Relaxed crystal structures

NiRh3O6 (P2/m), relaxed in r2SCAN:
{"group": "P2/m", "cell": {"a": 6.01, "b": 3.038, "c": 6.17, "beta": 108.67}, "sites": [["Ni", "1a", 0, 0, 0], ["Rh", "1e", 0.5, 0.5, 0], ["Rh", "1f", 0, 0.5, 0.5], ["Rh", "1g", 0.5, 0, 0.5], ["O", "2m", 0.1928, 0, 0.4926], ["O", "2m", 0.3955, 0, 0.1626], ["O", "2n", 0.1255, 0.5, 0.8488]]}

MgRh3O6 (P2/m), relaxed in r2SCAN:
{"group": "P2/m", "cell": {"a": 6.056, "b": 3.074, "c": 6.189, "beta": 109.08}, "sites": [["Mg", "1a", 0, 0, 0], ["Rh", "1e", 0.5, 0.5, 0], ["Rh", "1f", 0, 0.5, 0.5], ["Rh", "1g", 0.5, 0, 0.5], ["O", "2m", 0.1846, 0, 0.4711], ["O", "2m", 0.4154, 0, 0.1673], ["O", "2n", 0.1404, 0.5, 0.8455]]}

NiCo3O6 (P2/m), relaxed in r2SCAN:
{"group": "P2/m", "cell": {"a": 5.695, "b": 2.843, "c": 5.853, "beta": 107.91}, "sites": [["Ni", "1a", 0, 0, 0], ["Co", "1e", 0.5, 0.5, 0], ["Co", "1f", 0, 0.5, 0.5], ["Co", "1g", 0.5, 0, 0.5], ["O", "2m", 0.1891, 0, 0.472], ["O", "2m", 0.4144, 0, 0.1719], ["O", "2n", 0.1347, 0.5, 0.8443]]}

Co3PdO6 (P2/m), relaxed in r2SCAN:
{"group": "P2/m", "cell": {"a": 5.784, "b": 2.976, "c": 5.998, "beta": 109.55}, "sites": [["Pd", "1a", 0, 0, 0], ["Co", "1e", 0.5, 0.5, 0], ["Co", "1f", 0, 0.5, 0.5], ["Co", "1g", 0.5, 0, 0.5], ["O", "2m", 0.206, 0, 0.5236], ["O", "2m", 0.3742, 0, 0.171], ["O", "2n", 0.1039, 0.5, 0.8289]]}

Co3PtO6 (P2/m), relaxed in r2SCAN:
{"group": "P2/m", "cell": {"a": 5.785, "b": 2.995, "c": 6.026, "beta": 109.47}, "sites": [["Pt", "1a", 0, 0, 0], ["Co", "1e", 0.5, 0.5, 0], ["Co", "1f", 0, 0.5, 0.5], ["Co", "1g", 0.5, 0, 0.5], ["O", "2m", 0.2069, 0, 0.5263], ["O", "2m", 0.3708, 0, 0.1698], ["O", "2n", 0.1018, 0.5, 0.8306]]}

Co3SnO6 (P2/m), relaxed in r2SCAN:
{"group": "P2/m", "cell": {"a": 5.814, "b": 3.067, "c": 6.087, "beta": 109.5}, "sites": [["Sn", "1a", 0, 0, 0], ["Co", "1e", 0.5, 0.5, 0], ["Co", "1f", 0, 0.5, 0.5], ["Co", "1g", 0.5, 0, 0.5], ["O", "2m", 0.1952, 0, 0.4954], ["O", "2m", 0.384, 0, 0.1738], ["O", "2n", 0.109, 0.5, 0.8297]]}
